Relaxed point defects in Na2PSe3 (P21/c)

Each is one defect in a periodic cell, named by the atoms that it adds and removes. Nearby atoms may have rearranged, and its site needn't be the most stable one. Unless it was free, the lattice is the bulk crystal's, which may come from another functional.

One interstitial P atom (Na24P13Se36, charge -3), relaxed in r2SCAN+rVV10:
73
Lattice="9.7173 0 -6.7111 0 -12.8404 0 -11.6669 0 -6.9636" pbc="T T T"
Na -2.209 -4.342 -13.482
Se -0.733 -10.972 -12.222
Se -4.066 -8.258 -11.954
Se -1.08 -2.036 -12.03
Se -4.161 -0.085 -12.041
Se -0.983 -6.398 -11.861
Se -4.508 -4.29 -11.502
P -2.629 -7.226 -10.686
Na 0.738 -8.303 -10.54
Na -3.173 -10.71 -10.388
Na -6.506 -8.526 -10.21
Na 0.078 -4.405 -10.095
Se -6.148 -11.547 -10.041
Na -3.42 -1.999 -9.994
Na 3.651 -2.102 -9.858
P -3.76 -5.452 -9.792
P 3.397 -5.552 -9.655
Se -1.862 -8.38 -8.992
Se 1.583 -10.935 -8.655
Se 5.207 -8.453 -8.688
Se -5.405 -6.275 -8.625
Se 1.635 -6.317 -8.572
Se 4.761 -12.666 -8.483
Se -2.312 -4.401 -8.519
Se -2.257 -12.746 -8.371
Se 4.73 -4.431 -8.285
P -5.307 -10.655 -8.181
Se -8.488 -8.316 -8.083
Se 1.236 -2.097 -8.061
Se -5.703 -2.112 -8.039
P -11.082 -11.987 -7.331
P 3.048 -11.915 -7.345
P -3.963 -11.935 -7.221
Na -11.196 -8.512 -7.117
Na 2.725 -8.491 -7.028
Na -7.838 -10.883 -6.948
Na -4.289 -8.341 -6.945
Na 6.435 -10.819 -6.82
Na -0.679 -10.732 -6.825
Na -8.353 -1.976 -6.841
Na 5.832 -1.828 -6.675
Na -1.303 -1.98 -6.623
Na -4.682 -4.39 -6.491
Na 2.348 -4.427 -6.444
P 1.983 -0.877 -6.403
P -5.019 -0.924 -6.317
P 9.144 -0.943 -6.319
Se -7.169 -8.233 -5.983
Se 3.758 -10.801 -5.623
Se -3.278 -10.787 -5.467
Se 0.303 -8.309 -5.204
Se -6.757 -0.159 -5.213
Se 0.365 -0.048 -5.179
Se 3.428 -1.898 -5.109
Se -3.625 -1.985 -4.965
Se 3.512 -6.652 -4.912
Se -3.576 -6.504 -4.882
Se -7.036 -4.358 -4.662
Se -0.041 -4.382 -4.666
Na -5.738 -10.541 -3.844
P -5.321 -7.404 -3.8
P 1.817 -7.497 -3.72
Na 1.632 -10.587 -3.528
Na -1.984 -8.409 -3.465
Na 4.546 -4.611 -3.22
Na 1.081 -2.077 -3.158
Na -2.569 -4.492 -3.147
P 0.751 -5.604 -2.997
Se -0.886 -6.385 -1.74
Se 2.124 -4.438 -1.711
Se 2.26 -12.721 -1.579
Se -0.786 -10.839 -1.647
Se -1.322 -2.025 -1.376

One interstitial P atom (Na24P13Se36, charge +2, atomic moments summing to 0.6 μB), relaxed in r2SCAN+rVV10:
73
Lattice="9.7173 0 -6.7111 0 -12.8404 0 -11.6669 0 -6.9636" pbc="T T T"
Na -2.148 -4.429 -13.457
P -2.429 -0.916 -13.216
Se -0.528 -10.878 -12.335
Se -3.972 -8.424 -12.008
Se -4.062 -0.099 -12.009
Se -0.924 -6.531 -11.879
Se -1.002 -2.042 -11.945
Se -4.461 -4.442 -11.568
P -2.583 -7.356 -10.704
Na -2.914 -10.758 -10.488
Na -6.426 -8.421 -10.518
Na 0.704 -8.433 -10.446
Na 0.366 -0.1 -10.229
Na -0.01 -4.484 -10.092
P 3.955 -2.32 -10.056
Na -3.437 -2.182 -10.026
P -3.759 -5.589 -9.839
P 3.342 -5.637 -9.793
Se -1.815 -8.477 -8.979
Se 5.126 -8.448 -8.986
Se -5.269 -10.982 -8.658
Se -5.443 -6.42 -8.714
Se 4.979 -3.731 -8.655
Se 1.689 -10.914 -8.563
Se 1.651 -6.364 -8.645
Se 4.824 -12.773 -8.506
Se -2.364 -4.545 -8.496
Se -2.267 -0.111 -8.333
Se -5.776 -2.121 -8.158
Se 1.39 -2.097 -8.185
P -10.986 -12.005 -7.387
P -3.938 -12.006 -7.278
P 3.161 -11.993 -7.306
Na -7.757 -10.757 -7.236
Na -4.191 -8.556 -7.186
Na 2.804 -8.53 -7.093
Na -8.43 -2.12 -6.969
Na 6.54 -10.953 -6.881
Na -0.677 -10.853 -6.903
Na -4.784 -4.448 -6.696
Na 2.459 -4.381 -6.587
Na -1.222 -2.233 -6.621
Na 5.936 -1.856 -6.575
P -5.224 -0.881 -6.473
P 2.049 -0.933 -6.414
Se 3.894 -10.84 -5.615
Se -3.253 -10.895 -5.536
Se -6.672 -8.372 -5.392
Se -6.905 -0.024 -5.42
Se 0.35 -0.174 -5.272
Se 0.471 -8.409 -5.168
Se 3.59 -6.592 -5.064
Se -3.576 -6.529 -5.128
Se 3.463 -1.954 -5.117
Se -3.936 -1.954 -4.919
Se 0.104 -4.453 -4.752
Se -7.01 -4.191 -4.659
P -5.281 -7.359 -4.043
P 1.916 -7.384 -3.885
Na -5.654 -10.745 -3.806
Na 1.542 -10.816 -3.685
Na -1.947 -8.404 -3.589
Na -2.415 -4.568 -3.371
Na 4.602 -4.575 -3.292
Na 1.105 -2.133 -3.175
P 0.8 -5.59 -3.007
Se 2.661 -8.507 -2.162
Se -0.868 -6.394 -1.836
Se -0.738 -10.914 -1.665
Se 2.214 -4.55 -1.704
Se 2.319 -12.784 -1.636
Se -1.2 -2.052 -1.242
Na 0.34 -8.516 -0.243

One interstitial P atom (Na24P13Se36, charge -2, atomic moments summing to 0.6 μB), relaxed in r2SCAN+rVV10:
73
Lattice="9.7173 0 -6.7111 0 -12.8404 0 -11.6669 0 -6.9636" pbc="T T T"
Na -2.2 -4.325 -13.466
Se -0.701 -10.973 -12.254
Se -4.215 -0.101 -12.053
Se -4.005 -8.253 -11.987
Se -1.138 -1.998 -11.978
Se -0.929 -6.374 -11.892
Se -4.494 -4.315 -11.5
Na 0.872 -8.279 -10.678
P -2.565 -7.224 -10.715
Na -3.099 -10.701 -10.462
Na -6.501 -8.414 -10.332
Na 0.103 -4.414 -10.067
Na -3.442 -2.022 -9.967
Na 3.596 -2.134 -9.876
Se -6.171 -11.354 -9.818
P -3.718 -5.466 -9.8
P 3.395 -5.567 -9.636
Se -1.741 -8.401 -9.06
Se 5.213 -8.445 -8.658
Se 1.613 -10.913 -8.618
Se 1.628 -6.356 -8.587
Se -5.339 -6.321 -8.621
Se 4.747 -12.719 -8.458
Se -2.291 -4.412 -8.506
Se -2.296 -12.709 -8.36
Se 4.682 -4.414 -8.259
Se -8.509 -8.354 -8.219
P -5.137 -10.476 -8.105
Se 1.21 -2.072 -8.065
Se -5.729 -2.079 -8.04
P -11.127 -11.989 -7.33
P 3.053 -11.933 -7.315
P -3.933 -11.945 -7.109
Na -7.878 -11.007 -7.14
Na -11.19 -8.507 -7.131
Na 2.718 -8.504 -7.017
Na -3.947 -8.214 -6.965
Na 6.398 -10.825 -6.885
Na -0.665 -10.719 -6.836
Na -8.398 -2.025 -6.81
Na -1.316 -1.98 -6.624
Na 5.765 -1.906 -6.645
Na -4.674 -4.391 -6.505
Na 2.26 -4.425 -6.452
P 1.959 -0.879 -6.386
P -5.068 -0.917 -6.302
P 9.096 -0.928 -6.287
Se -7.094 -8.422 -6.244
Se 3.772 -10.819 -5.589
Se -3.209 -10.814 -5.372
Se 0.289 -8.323 -5.176
Se -6.8 -0.121 -5.226
Se 0.329 -0.037 -5.19
Se 3.369 -1.922 -5.077
Se -3.669 -1.964 -4.973
Se 3.461 -6.615 -4.942
Se -3.558 -6.453 -4.814
Se -7.032 -4.434 -4.691
Se -0.121 -4.383 -4.659
Na -5.69 -10.582 -3.77
P -5.3 -7.395 -3.766
P 1.785 -7.461 -3.725
Na 1.588 -10.616 -3.537
Na -1.98 -8.387 -3.418
Na 4.561 -4.653 -3.207
Na 0.993 -2.094 -3.184
Na -2.592 -4.46 -3.058
P 0.712 -5.585 -2.996
Se -0.893 -6.372 -1.708
Se 2.112 -4.424 -1.735
Se 2.157 -12.818 -1.592
Se -0.812 -10.831 -1.645
Se -1.366 -2.025 -1.325

One interstitial Se atom (Na24P12Se37, charge +2), relaxed in r2SCAN+rVV10:
73
Lattice="9.7173 0 -6.7111 0 -12.8404 0 -11.6669 0 -6.9636" pbc="T T T"
Na -2.093 -4.386 -13.369
P -2.541 -0.977 -13.22
Se -0.643 -10.904 -12.402
Se -4.144 -8.373 -11.95
Se -4.211 -0.186 -12.048
Se -1.102 -1.982 -11.914
Se -0.996 -6.627 -11.776
Se -4.499 -4.443 -11.535
P -2.722 -7.365 -10.651
Na -3.005 -10.829 -10.619
Na 0.53 -8.658 -10.356
Na -6.485 -8.424 -10.239
Na 0.024 -4.44 -10.175
Na -3.534 -2.144 -10.021
Na 3.514 -2.036 -9.966
P -3.821 -5.555 -9.794
P 3.293 -5.504 -9.687
Se -5.653 -11.381 -9.115
Se -2.108 -8.56 -8.891
Se 5.098 -8.574 -8.888
Se 1.612 -6.487 -8.678
Se 1.619 -10.962 -8.554
Se -5.515 -6.245 -8.592
Se -2.366 -12.803 -8.521
Se -2.339 -4.49 -8.533
Se 4.738 -12.769 -8.411
Se 4.571 -4.448 -8.284
Se -5.881 -2.327 -8.09
Se 1.171 -2.092 -8.115
P -4.259 -12.14 -7.684
Na -7.856 -10.918 -7.284
P 3.052 -11.995 -7.241
Na -0.76 -10.944 -6.965
Na 2.74 -8.608 -7.022
Se -4.695 -8.657 -6.914
Na -8.507 -2.054 -6.883
Na 6.391 -10.989 -6.792
Na -1.158 -6.553 -6.784
Na -1.394 -2.003 -6.734
Na 5.775 -1.934 -6.63
Na 2.225 -4.386 -6.496
Na -4.648 -4.341 -6.477
P -5.245 -0.966 -6.508
P 1.908 -0.951 -6.396
Se -3.688 -10.625 -5.981
Se 3.761 -10.866 -5.512
Se -6.446 -8.199 -5.392
Se -6.926 -0.086 -5.421
Se 0.236 -0.161 -5.213
Se 0.34 -8.465 -5.087
Se 3.334 -1.971 -5.09
Se -3.741 -1.73 -5.123
Se 3.463 -6.628 -4.992
Se -3.395 -6.278 -4.715
Se -0.13 -4.495 -4.663
Se -7.072 -4.421 -4.749
P 1.806 -7.394 -3.805
P -5.099 -7.176 -3.758
Na -5.733 -10.87 -3.733
Na 1.433 -10.876 -3.646
Na 4.503 -4.476 -3.358
Na -1.93 -8.496 -3.294
Na 0.987 -2.145 -3.189
P 0.681 -5.611 -2.929
Na -2.56 -4.28 -2.867
Se 2.492 -8.561 -2.099
Se 2.151 -12.836 -1.652
Se -0.941 -10.984 -1.692
Se -0.931 -6.378 -1.674
Se 2.144 -4.532 -1.729
Se -1.301 -2.111 -1.277
P 0.521 -12.032 -0.441
Na 0.199 -8.602 -0.178

One interstitial Se atom (Na24P12Se37, charge +4), loosely relaxed in r2SCAN+rVV10:
73
Lattice="9.7173 0 -6.7111 0 -12.8404 0 -11.6669 0 -6.9636" pbc="T T T"
Na -2.231 -4.463 -13.347
P -2.576 -1.006 -13.178
Se -0.688 -10.884 -12.379
Se -4.256 -0.229 -11.999
Se -1.125 -2.024 -11.884
Se -4.151 -8.461 -11.844
Se -1.035 -6.714 -11.614
Se -4.666 -4.456 -11.305
Na -2.988 -10.888 -10.622
P -2.796 -7.389 -10.568
Na 0.701 -8.813 -10.484
Na -0.027 -4.39 -10.131
Na -3.425 -2.1 -9.965
Na 3.42 -2.09 -10.017
P 3.248 -5.587 -9.916
P -3.858 -5.611 -9.685
Se 5.096 -8.518 -8.937
Se 1.625 -6.546 -8.802
Se 1.676 -11.018 -8.616
Se -2.158 -8.453 -8.649
Se 4.632 -4.531 -8.631
Se -5.342 -10.548 -8.479
Se -5.544 -6.529 -8.522
Se -2.316 -12.665 -8.438
Se -2.433 -4.55 -8.394
Se 4.729 -0.05 -8.429
Se -5.805 -1.864 -8.199
Se 1.125 -2.112 -8.115
P 3.074 -12.055 -7.267
P -3.963 -11.907 -7.283
Na -7.972 -10.929 -7.234
Na 2.742 -8.639 -7.059
Se -4.398 -8.513 -7.095
Na 6.365 -11.133 -6.854
Na -0.543 -10.907 -6.889
Na -0.786 -6.415 -6.775
Na -8.454 -1.986 -6.789
Na 2.346 -4.35 -6.658
Na -1.383 -1.973 -6.674
Na -4.801 -4.174 -6.568
Na 5.769 -1.999 -6.627
P 1.906 -0.984 -6.393
P -5.199 -0.785 -6.411
Se -3.269 -10.517 -5.664
Se 3.779 -10.901 -5.545
Se -6.526 -8.434 -5.465
Se -6.89 -12.802 -5.337
Se -3.557 -6.66 -5.181
Se 0.269 -0.184 -5.178
Se 0.324 -8.501 -5.104
Se 3.372 -6.567 -5.06
Se 3.346 -2.015 -5.108
Se -3.757 -1.701 -5.061
Se -7.22 -4.536 -4.952
Se -0.052 -4.45 -4.728
P -5.259 -7.385 -3.935
P 1.756 -7.385 -3.832
Na -5.593 -10.883 -3.671
Na 1.474 -10.899 -3.62
Na 4.96 -8.418 -3.625
Na 4.238 -4.375 -3.377
Na -1.92 -8.622 -3.323
Na -2.561 -4.289 -3.255
Na 0.961 -2.159 -3.131
P 0.609 -5.617 -2.956
Se 2.482 -8.523 -2.121
Se -1.096 -6.364 -1.809
Se -0.942 -11.012 -1.673
Se 2.013 -4.599 -1.642
Se 2.138 -0.03 -1.603
Se -1.349 -2.164 -1.209
P 0.497 -12.059 -0.404
Na 0.146 -8.562 -0.212

One interstitial Se atom (Na24P12Se37, charge -2), relaxed in r2SCAN+rVV10:
73
Lattice="9.7173 0 -6.7111 0 -12.8404 0 -11.6669 0 -6.9636" pbc="T T T"
Na -2.174 -4.348 -13.485
P -2.665 -0.852 -13.153
Se -0.665 -10.839 -12.352
Se -4.024 -8.417 -11.989
Se -0.945 -6.523 -11.935
Se -4.575 -4.548 -11.681
Se -1.429 -1.971 -11.74
P -2.598 -7.32 -10.732
Na -3.003 -10.756 -10.455
Na -6.488 -8.455 -10.42
Na 0.712 -8.381 -10.403
Na 0.06 -4.489 -10.111
Na 3.858 -2.068 -9.965
P -3.813 -5.568 -9.916
Na -3.952 -1.978 -9.867
P 3.356 -5.528 -9.627
Se -6.8 -1.645 -9.358
Se -1.836 -8.405 -8.991
Se 5.199 -8.447 -8.772
Se 1.845 -10.889 -8.667
Se -5.379 -6.445 -8.695
Se -2.454 -4.379 -8.664
Se -2.277 -12.735 -8.5
Se 1.644 -6.356 -8.53
Se -9.456 -0.051 -8.461
Se -5.235 -10.759 -8.431
Se 4.913 -12.764 -8.336
Se 4.774 -4.53 -8.285
Se 1.337 -2.054 -8.256
Se -6.92 -3.202 -7.591
P 3.166 -11.97 -7.288
P -3.828 -11.912 -7.148
Na -7.732 -11.056 -7.07
Na -0.545 -10.902 -7.122
Na 2.777 -8.546 -7.019
Na -4.114 -8.448 -7.035
Na 6.415 -10.767 -6.871
Na -1.251 -2.015 -6.84
Na -4.575 -4.322 -6.548
Na 2.335 -4.315 -6.479
Na 5.788 -2.009 -6.489
P -4.926 -0.951 -6.507
P 2.006 -0.932 -6.482
Na -8.62 -1.55 -6.159
Se 3.808 -10.822 -5.523
Se -2.919 -10.657 -5.543
Se 0.314 -0.13 -5.338
Se -6.501 -12.838 -5.21
Se -6.553 -8.362 -5.157
Se 7.324 -12.822 -5.09
Se 0.391 -8.5 -5.128
Se -3.457 -1.897 -5.051
Se 3.485 -6.585 -4.967
Se 3.37 -1.896 -5.028
Se -3.525 -6.482 -4.924
Se -0.083 -4.493 -4.73
Se -7.005 -4.364 -4.641
P 1.787 -7.403 -3.84
P -5.213 -7.299 -3.798
Na -5.319 -10.747 -3.738
Na 1.488 -10.923 -3.621
Na -1.975 -8.517 -3.527
Na -2.602 -4.295 -3.271
Na 4.542 -4.476 -3.206
Na 1.072 -2.15 -3.156
P 0.635 -5.62 -2.972
Se 2.545 -8.565 -2.132
Se -1.056 -6.41 -1.814
Se -0.893 -10.928 -1.709
Se 2.083 -4.573 -1.722
Se -1.377 -2.01 -1.226
P 0.514 -11.984 -0.389
Na 0.238 -8.542 -0.271

One interstitial Se atom (Na24P12Se37, charge -4), relaxed in r2SCAN+rVV10:
73
Lattice="9.7173 0 -6.7111 0 -12.8404 0 -11.6669 0 -6.9636" pbc="T T T"
Na -2.214 -4.379 -13.433
Se -0.771 -10.799 -12.483
Se -1.111 -1.932 -12.126
Se -4.175 -8.38 -12.015
Se -0.966 -6.603 -11.918
Se -4.541 -4.374 -11.546
P -2.668 -7.372 -10.776
Na -3.199 -10.842 -10.553
Na -6.529 -8.519 -10.333
Na 0.746 -8.461 -10.239
Na 0.345 -4.621 -10.107
Na -3.318 -2.037 -10.08
P -3.752 -5.569 -9.883
Na -7.094 -4.252 -9.95
P 3.58 -5.518 -9.567
Na 2.379 -1.105 -9.585
Se -1.963 -8.551 -9.069
Se 5.453 -8.639 -8.977
Se -5.432 -6.375 -8.719
Se -2.246 -4.525 -8.664
Se -5.422 -10.856 -8.599
Se -2.358 -12.675 -8.452
Se 1.851 -6.508 -8.527
Se 4.719 -12.693 -8.359
Se 1.825 -10.71 -8.299
Se -5.581 -1.99 -8.139
Se 5.071 -4.963 -8.004
Se 0.712 -2.731 -7.931
P -4.076 -11.981 -7.196
Na -7.856 -10.658 -7.166
Na 6.54 -10.908 -7.139
Na -4.299 -8.496 -7.133
Na 3.241 -8.378 -6.975
Na 5.672 -2.149 -6.985
P 3.226 -11.852 -6.882
Na -0.658 -10.991 -6.901
Na -8.343 -1.8 -6.931
Na -4.695 -4.467 -6.799
Na -1.525 -1.87 -6.642
P 1.931 -1.066 -6.594
Na 2.427 -4.491 -6.523
P 9.115 -0.9 -6.423
P -5.259 -1.137 -6.073
Se -7.801 -4.28 -5.792
Se -3.243 -10.634 -5.614
Se -6.92 -12.627 -5.379
Se 4.416 -10.423 -5.424
Se 7.403 -0.149 -5.3
Se 0.664 -8.402 -5.157
Se -6.592 -8.283 -5.15
Se 3.411 -2.085 -5.177
Se 0.353 -0.218 -5.223
Se -3.506 -6.488 -5.082
Se 3.619 -6.423 -4.752
Se -6.004 -3.075 -4.76
Se 0.018 -4.453 -4.717
Se -3.459 -1.366 -4.742
Na 1.846 -10.842 -3.915
Na -1.824 -8.41 -3.765
P -5.129 -7.308 -3.807
Na -5.578 -10.741 -3.703
P 1.899 -7.293 -3.735
Na -2.769 -4.216 -3.411
Na 1.153 -2.142 -3.255
P 0.665 -5.541 -2.944
Se 2.515 -8.459 -1.978
Se -0.802 -10.896 -1.933
Se -1.058 -6.335 -1.855
Se 2.264 -12.698 -1.7
Se 2.056 -4.517 -1.58
Se -1.265 -2.046 -1.452
P 0.544 -11.943 -0.572
Na 0.071 -8.507 -0.299

One interstitial Se atom (Na24P12Se37, charge +1, atomic moments summing to 0.6 μB), loosely relaxed in r2SCAN+rVV10:
73
Lattice="9.7173 0 -6.7111 0 -12.8404 0 -11.6669 0 -6.9636" pbc="T T T"
Na -2.116 -4.365 -13.402
P -2.538 -0.965 -13.241
Se -0.598 -10.91 -12.402
Se -4.192 -0.151 -12.066
Se -4.084 -8.383 -11.928
Se -0.957 -6.547 -11.853
Se -1.124 -1.995 -11.93
Se -4.485 -4.467 -11.549
P -2.622 -7.35 -10.691
Na -2.958 -10.826 -10.587
Na 0.716 -8.447 -10.397
Na 0.036 -4.41 -10.161
Na -6.409 -8.543 -10.146
Na -3.582 -2.158 -10.043
Na 3.551 -2.026 -9.946
P -3.777 -5.573 -9.809
P 3.272 -5.488 -9.62
Se -5.655 -11.536 -9.191
Se -1.823 -8.567 -9.033
Se 5.061 -8.553 -8.809
Se 1.597 -10.932 -8.553
Se 1.552 -6.357 -8.569
Se -5.456 -6.272 -8.595
Se -2.36 -0.06 -8.553
Se -2.325 -4.512 -8.521
Se 4.716 -12.716 -8.425
Se 4.575 -4.423 -8.229
Se 1.185 -2.071 -8.111
Se -5.883 -2.409 -8.039
P -4.241 -12.19 -7.714
Na -7.778 -10.88 -7.288
P 3.033 -11.954 -7.244
Se -4.507 -8.69 -7.221
Na -0.817 -10.983 -7.024
Na 2.685 -8.566 -7.044
Na -8.5 -2.045 -6.852
Na 6.381 -10.935 -6.815
Na -1.423 -6.686 -6.72
Na -1.378 -2.054 -6.716
Na 5.738 -1.896 -6.633
Na 2.222 -4.372 -6.458
P -5.224 -0.994 -6.504
Na -4.665 -4.412 -6.404
P 1.903 -0.918 -6.398
Se -3.666 -10.618 -6.103
Se 3.747 -10.825 -5.514
Se -6.896 -0.083 -5.429
Se -6.613 -8.171 -5.197
Se 0.22 -0.138 -5.223
Se 0.328 -8.483 -5.077
Se 3.309 -1.936 -5.064
Se -3.727 -1.745 -5.105
Se 3.471 -6.656 -4.982
Se -0.188 -4.54 -4.684
Se -7.071 -4.368 -4.681
Se -3.491 -6.308 -4.626
Na -5.758 -10.753 -3.781
P 1.801 -7.407 -3.808
P -5.253 -7.247 -3.743
Na 1.432 -10.866 -3.643
Na -2.007 -8.493 -3.308
Na 4.528 -4.52 -3.34
Na 0.939 -2.14 -3.206
P 0.65 -5.631 -2.945
Na -2.597 -4.333 -2.824
Se 2.488 -8.559 -2.088
Se 2.106 -4.497 -1.785
Se -0.916 -10.965 -1.68
Se -0.925 -6.414 -1.657
Se 2.158 -0.004 -1.657
Se -1.344 -2.092 -1.289
P 0.545 -12.022 -0.435
Na 0.224 -8.612 -0.16

One interstitial Se atom (Na24P12Se37, charge +3, atomic moments summing to 0.7 μB), relaxed in r2SCAN+rVV10:
73
Lattice="9.7173 0 -6.7111 0 -12.8404 0 -11.6669 0 -6.9636" pbc="T T T"
Na -2.281 -4.435 -13.388
P -2.574 -0.985 -13.201
Se -0.671 -10.872 -12.397
Se -4.242 -0.199 -12.014
Se -4.077 -8.439 -11.937
Se -1.14 -2.022 -11.904
Se -0.997 -6.589 -11.812
Se -4.637 -4.49 -11.312
P -2.655 -7.401 -10.676
Na -2.958 -10.853 -10.601
Na 0.587 -8.627 -10.351
Na -0.03 -4.393 -10.161
Na -3.441 -2.111 -9.971
Na 3.463 -2.089 -9.984
P 3.249 -5.561 -9.844
P -3.784 -5.676 -9.725
Se -1.904 -8.529 -8.916
Se 5.085 -8.496 -8.848
Se 1.588 -6.414 -8.694
Se 1.645 -11.004 -8.558
Se -5.479 -6.603 -8.567
Se 4.674 -4.525 -8.578
Se -5.312 -10.588 -8.526
Se -2.322 -12.692 -8.415
Se -2.408 -4.577 -8.404
Se 4.726 -0.009 -8.411
Se -5.82 -1.918 -8.192
Se 1.156 -2.101 -8.09
P -3.989 -11.916 -7.289
P 3.067 -12.032 -7.24
Na -7.915 -10.92 -7.199
Na 2.707 -8.618 -7.059
Se -4.421 -8.523 -7.056
Na 6.379 -11.072 -6.86
Na -0.621 -10.905 -6.868
Na -0.879 -6.488 -6.806
Na -8.459 -1.982 -6.783
Na -1.365 -1.976 -6.659
Na 2.351 -4.34 -6.623
Na -4.813 -4.242 -6.598
Na 5.764 -1.98 -6.63
P 1.918 -0.969 -6.366
P -5.203 -0.815 -6.415
Se -3.356 -10.555 -5.627
Se 3.783 -10.882 -5.521
Se -6.887 -0.001 -5.319
Se -6.791 -8.479 -5.19
Se -3.688 -6.766 -5.181
Se 0.272 -0.17 -5.16
Se 0.333 -8.497 -5.103
Se 3.4 -6.566 -5.052
Se 3.353 -2.006 -5.076
Se -3.76 -1.758 -5.076
Se -7.18 -4.492 -4.891
Se -0.058 -4.464 -4.764
P -5.401 -7.446 -3.861
P 1.777 -7.384 -3.838
Na 5.035 -8.451 -3.661
Na 1.482 -10.884 -3.618
Na -5.684 -10.838 -3.638
Na -1.976 -8.613 -3.374
Na -2.594 -4.375 -3.332
Na 4.315 -4.437 -3.306
Na 0.962 -2.147 -3.138
P 0.62 -5.611 -2.987
Se 2.521 -8.517 -2.135
Se -1.082 -6.374 -1.851
Se -0.928 -11.004 -1.701
Se 2.003 -4.569 -1.669
Se 2.154 -0.016 -1.604
Se -1.363 -2.133 -1.234
P 0.509 -12.038 -0.412
Na 0.177 -8.563 -0.257

One interstitial Se atom (Na24P12Se37, charge -1, atomic moments summing to 0.6 μB), loosely relaxed in r2SCAN+rVV10:
73
Lattice="9.7173 0 -6.7111 0 -12.8404 0 -11.6669 0 -6.9636" pbc="T T T"
Na -2.205 -4.347 -13.496
P -2.658 -0.855 -13.157
Se -0.675 -10.835 -12.319
Se -4.047 -8.4 -11.993
Se -0.974 -6.506 -11.941
Se -1.416 -1.988 -11.757
Se -4.6 -4.511 -11.661
P -2.62 -7.311 -10.735
Na -3.005 -10.75 -10.46
Na -6.496 -8.453 -10.424
Na 0.682 -8.384 -10.442
Na 0.019 -4.501 -10.118
Na 3.867 -2.071 -9.956
P -3.829 -5.556 -9.91
Na -3.833 -1.992 -9.914
P 3.334 -5.537 -9.662
Se -6.688 -1.529 -9.248
Se -1.859 -8.398 -8.996
Se 5.187 -8.432 -8.796
Se -5.409 -6.435 -8.696
Se 1.864 -10.946 -8.62
Se 1.622 -6.371 -8.573
Se -2.478 -4.377 -8.641
Se -2.217 -12.716 -8.487
Se -9.467 -12.833 -8.428
Se -5.243 -10.832 -8.45
Se 4.943 -12.769 -8.313
Se 4.743 -4.536 -8.32
Se 1.394 -2.071 -8.173
Se -7.05 -3.174 -7.699
P 3.211 -11.985 -7.242
P -3.776 -11.885 -7.161
Na -4.154 -8.451 -7.062
Na -7.729 -10.98 -6.999
Na -0.498 -10.901 -7.048
Na 2.766 -8.564 -7.04
Na 6.432 -10.751 -6.845
Na -1.209 -2.014 -6.815
Na -4.651 -4.328 -6.577
Na 2.302 -4.389 -6.499
Na 5.844 -2.035 -6.541
P -4.849 -0.88 -6.498
P 2.052 -0.939 -6.42
Na -8.625 -1.484 -6.115
Se 3.836 -10.838 -5.478
Se -2.923 -10.638 -5.548
Se 0.373 -0.152 -5.263
Se -6.459 -12.838 -5.212
Se -6.571 -8.38 -5.177
Se 7.329 -12.837 -5.087
Se 0.387 -8.529 -5.128
Se 3.425 -1.998 -5.077
Se -3.449 -1.915 -5.078
Se 3.465 -6.613 -4.995
Se -3.551 -6.476 -4.965
Se -0.114 -4.513 -4.76
Se -7.045 -4.351 -4.661
P 1.778 -7.423 -3.847
P -5.228 -7.302 -3.832
Na -5.325 -10.745 -3.71
Na 1.5 -10.884 -3.585
Na -1.992 -8.489 -3.551
Na -2.612 -4.343 -3.264
Na 4.518 -4.578 -3.242
Na 1.059 -2.142 -3.14
P 0.606 -5.641 -3.018
Se 2.547 -8.536 -2.115
Se -1.064 -6.418 -1.83
Se 2.022 -4.555 -1.776
Se -0.884 -10.913 -1.69
Se -1.35 -1.989 -1.25
P 0.505 -11.965 -0.363
Na 0.233 -8.525 -0.26

One interstitial Se atom (Na24P12Se37, charge -5, atomic moments summing to 0.6 μB), loosely relaxed in r2SCAN+rVV10:
73
Lattice="9.7173 0 -6.7111 0 -12.8404 0 -11.6669 0 -6.9636" pbc="T T T"
Na -2.187 -4.353 -13.457
Se -0.742 -10.794 -12.492
Se -4.14 -8.372 -12.059
Se -1.119 -1.933 -12.095
Se -0.948 -6.574 -11.925
Se -4.528 -4.417 -11.617
P -2.655 -7.358 -10.8
Na -3.178 -10.808 -10.581
Na -6.497 -8.533 -10.372
Na 0.761 -8.448 -10.257
Na 0.309 -4.62 -10.039
Na -7.064 -4.165 -9.959
Na -3.452 -2.031 -10.047
P -3.764 -5.567 -9.917
Na 2.301 -1.127 -9.571
P 3.587 -5.542 -9.522
Se -1.943 -8.519 -9.085
Se 5.477 -8.661 -8.984
Se -5.446 -6.388 -8.772
Se -2.298 -4.509 -8.671
Se -5.376 -10.71 -8.649
Se -2.34 -12.651 -8.521
Se 1.84 -6.523 -8.502
Se 4.683 -12.72 -8.372
Se 1.853 -10.666 -8.314
Se -5.772 -2.051 -8.265
Se 5.083 -5.032 -7.944
Se 0.605 -2.729 -7.855
P -4.061 -11.935 -7.238
Na 6.534 -10.963 -7.197
Na -7.796 -10.761 -7.197
Na -4.275 -8.445 -7.135
Na -0.627 -10.99 -6.977
Na 3.265 -8.369 -6.972
Na 5.651 -2.17 -7.026
P 3.212 -11.844 -6.898
Na -8.34 -1.843 -6.915
Na -4.829 -4.448 -6.84
P 1.895 -1.042 -6.599
Na 2.414 -4.478 -6.521
Na -1.636 -1.75 -6.533
P 9.119 -0.9 -6.4
P -5.275 -1.24 -6.001
Se -3.134 -10.567 -5.672
Se -7.819 -4.292 -5.684
Se 4.432 -10.436 -5.45
Se -6.951 -12.667 -5.333
Se 7.4 -0.129 -5.301
Se 3.389 -2.064 -5.2
Se 0.356 -0.164 -5.211
Se 0.692 -8.416 -5.141
Se -6.571 -8.316 -5.139
Se -3.537 -6.447 -5.074
Se 3.633 -6.409 -4.754
Se 0.037 -4.473 -4.719
Se -5.953 -3.118 -4.669
Se -3.432 -1.444 -4.425
Na 1.888 -10.847 -3.904
Na -5.467 -10.801 -3.776
Na -1.837 -8.413 -3.831
P -5.128 -7.321 -3.795
P 1.927 -7.296 -3.728
Na -2.766 -4.196 -3.39
Na 1.13 -2.143 -3.27
P 0.684 -5.552 -2.943
Se 2.555 -8.468 -1.98
Se -0.777 -10.881 -1.929
Se -1.041 -6.356 -1.862
Se 2.258 -12.733 -1.695
Se 2.073 -4.526 -1.584
Se -1.276 -2.014 -1.446
P 0.552 -11.95 -0.565
Na 0.113 -8.506 -0.304
